Relaxed structures: P-6m2 TaN(10-11) on Im-3m W(111)

6 cells of TaN(10-11) on 4 of W(111), with [10-1-2] along [1-21]; the film is strained by +1.6% and +0.8% in the plane and −0.4% along its normal. The learned potential PET-MAD placed the film on the substrate, for up to three pairs of terminations. DFT then relaxed up to 6 Å on each side of the interface, with the rest of the substrate held and the rest of the film rigid, and the same atoms of each slab alone.

The interface (42 N, 42 Ta and 52 W atoms), relaxed in r2SCAN+rVV10:
136
Lattice="0 7.7376 0 -8.9346 0 0 0 0 38.4" pbc="T T F"
W -6.696 3.865 7.256
W -2.229 3.865 7.256
W -8.93 7.734 7.256
W -4.463 7.734 7.256
W -6.694 1.286 7.986
W -2.227 1.286 7.986
W -8.928 5.154 7.986
W -4.461 5.154 7.986
W -8.93 2.573 8.774
W -4.463 2.573 8.774
W -6.697 6.442 8.774
W -2.229 6.442 8.774
W -6.697 3.867 9.743
W -2.23 3.867 9.743
W -8.931 7.735 9.743
W -4.463 7.735 9.743
W -6.698 1.288 10.659
W -2.231 1.288 10.659
W -8.932 5.157 10.659
W -4.464 5.157 10.659
W -8.933 2.579 11.569
W -4.465 2.579 11.569
W -6.699 6.447 11.569
W -2.232 6.447 11.569
W -4.467 0 12.492
W 0 0 12.492
W -6.701 3.869 12.492
W -2.234 3.869 12.492
W -6.711 1.287 13.409
W -2.222 1.287 13.409
W -4.467 5.158 13.4
W 0.001 5.153 13.426
W -4.467 2.58 14.284
W 0 2.574 14.315
W -6.707 6.447 14.299
W -2.227 6.447 14.299
W -4.467 0.016 15.16
W -6.697 3.87 15.199
W -2.237 3.87 15.2
W 0 7.723 15.245
W -4.467 5.146 16.135
W -6.711 1.263 16.151
W -2.224 1.263 16.151
W 0 5.152 16.202
W -4.467 2.59 17.022
W 0 2.56 16.99
W -6.643 6.444 17.011
W -2.291 6.443 17.011
W -4.468 0.066 17.802
W -6.658 3.86 17.866
W -2.277 3.86 17.867
W 0 7.637 17.983
Ta -4.468 5.626 19.438
Ta -6.008 1.828 19.519
Ta -2.928 1.828 19.52
Ta -0.001 2.054 19.637
Ta -7.522 5.792 19.617
Ta -1.414 5.792 19.617
N -4.468 0.12 19.866
N -7.54 0.275 19.922
N -1.397 0.275 19.922
N -5.994 4.046 19.886
N -2.943 4.046 19.886
N -0.001 4.203 20.096
Ta -4.468 3.547 21.425
Ta -5.951 7.43 21.438
Ta -2.985 7.43 21.438
Ta -7.433 3.604 21.495
Ta -1.503 3.604 21.495
Ta -0.001 7.486 21.486
N -4.468 5.768 21.742
N -5.947 1.912 21.771
N -2.99 1.912 21.771
N -0.001 1.958 21.838
N -7.431 5.813 21.83
N -1.505 5.813 21.83
Ta -4.468 1.394 23.349
Ta -7.44 1.406 23.367
Ta -1.497 1.406 23.367
Ta -5.949 5.269 23.358
Ta -2.988 5.269 23.358
Ta -0.001 5.287 23.381
N -7.441 3.624 23.69
N -4.468 3.61 23.664
N -1.496 3.624 23.69
N -5.949 7.486 23.668
N -2.988 7.486 23.668
N -0.001 7.501 23.691
Ta -5.957 3.095 25.254
Ta -2.979 3.095 25.254
Ta -0.001 3.095 25.254
Ta -7.447 6.964 25.254
Ta -4.468 6.964 25.254
Ta -1.49 6.964 25.254
N -7.447 1.443 25.572
N -4.468 1.443 25.572
N -1.49 1.443 25.572
N -5.958 5.312 25.572
N -2.979 5.312 25.572
N -0.001 5.312 25.572
Ta -5.957 0.92 27.145
Ta -2.978 0.92 27.145
Ta 0 0.92 27.145
Ta -7.446 4.789 27.145
Ta -4.468 4.789 27.145
Ta -1.489 4.789 27.145
N -5.957 3.152 27.433
N -2.979 3.152 27.433
N -0.001 3.152 27.433
N -7.447 7.021 27.433
N -4.468 7.021 27.433
N -1.49 7.021 27.433
Ta -7.445 2.626 29.043
Ta -4.467 2.626 29.043
Ta -1.489 2.626 29.043
Ta -5.956 6.495 29.043
Ta -2.978 6.495 29.043
Ta 0.001 6.495 29.043
N -5.957 0.97 29.344
N -2.979 0.97 29.344
N -0.001 0.97 29.344
N -7.446 4.839 29.344
N -4.468 4.839 29.344
N -1.49 4.839 29.344
Ta -7.442 0.372 30.906
Ta -4.463 0.372 30.906
Ta -1.485 0.372 30.906
Ta -8.931 4.24 30.906
Ta -5.953 4.24 30.906
Ta -2.974 4.24 30.906
N -7.447 2.764 31.156
N -4.469 2.764 31.156
N -1.49 2.764 31.156
N -5.958 6.633 31.156
N -2.98 6.633 31.156
N -0.001 6.633 31.156

The strained slab of P-6m2 TaN(10-11) alone (42 N and 42 Ta atoms), relaxed in r2SCAN+rVV10:
84
Lattice="0 7.7376 0 -8.9346 0 0 0 0 25.6" pbc="T T F"
Ta -5.961 1.932 7.002
Ta -2.983 1.932 7.002
Ta -0.004 1.931 7.002
Ta -7.45 5.8 7.002
Ta -4.472 5.8 7.002
Ta -1.493 5.801 7.002
N -7.45 0.201 7.343
N -4.472 0.201 7.342
N -1.494 0.201 7.343
N -5.961 4.069 7.342
N -2.983 4.069 7.342
N -0.004 4.069 7.343
Ta -7.45 3.598 8.857
Ta -4.472 3.598 8.857
Ta -1.494 3.598 8.857
Ta -5.961 7.467 8.857
Ta -2.983 7.467 8.857
Ta -0.005 7.467 8.857
N -5.961 1.933 9.157
N -2.983 1.933 9.157
N -0.005 1.933 9.157
N -7.45 5.802 9.157
N -4.472 5.802 9.157
N -1.494 5.802 9.157
Ta -7.45 1.421 10.757
Ta -4.472 1.421 10.757
Ta -1.494 1.421 10.757
Ta -5.961 5.29 10.757
Ta -2.983 5.29 10.757
Ta -0.005 5.29 10.757
N -7.45 3.634 11.07
N -4.472 3.634 11.07
N -1.494 3.634 11.07
N -5.961 7.503 11.07
N -2.983 7.503 11.07
N -0.005 7.503 11.07
Ta -5.961 3.11 12.646
Ta -2.983 3.11 12.646
Ta -0.005 3.11 12.646
Ta -7.45 6.978 12.646
Ta -4.472 6.978 12.646
Ta -1.494 6.978 12.646
N -7.45 1.458 12.964
N -4.472 1.458 12.964
N -1.494 1.458 12.964
N -5.961 5.326 12.964
N -2.983 5.326 12.964
N -0.005 5.326 12.964
Ta -5.96 0.935 14.537
Ta -2.982 0.935 14.537
Ta -0.004 0.935 14.537
Ta -7.449 4.804 14.537
Ta -4.471 4.804 14.537
Ta -1.493 4.804 14.537
N -5.961 3.167 14.825
N -2.983 3.167 14.825
N -0.004 3.167 14.825
N -7.45 7.035 14.825
N -4.472 7.035 14.825
N -1.494 7.035 14.825
Ta -7.449 2.64 16.435
Ta -4.47 2.64 16.435
Ta -1.492 2.64 16.435
Ta -5.959 6.509 16.435
Ta -2.981 6.509 16.435
Ta -0.003 6.509 16.435
N -5.96 0.985 16.736
N -2.982 0.985 16.736
N -0.004 0.985 16.736
N -7.45 4.854 16.736
N -4.471 4.854 16.736
N -1.493 4.854 16.736
Ta -7.445 0.386 18.298
Ta -4.467 0.386 18.298
Ta -1.489 0.386 18.298
Ta -5.956 4.255 18.298
Ta -2.978 4.255 18.298
Ta 0 4.255 18.298
N -7.45 2.779 18.549
N -4.472 2.779 18.549
N -1.494 2.779 18.549
N -5.961 6.648 18.549
N -2.983 6.648 18.549
N -0.005 6.648 18.549
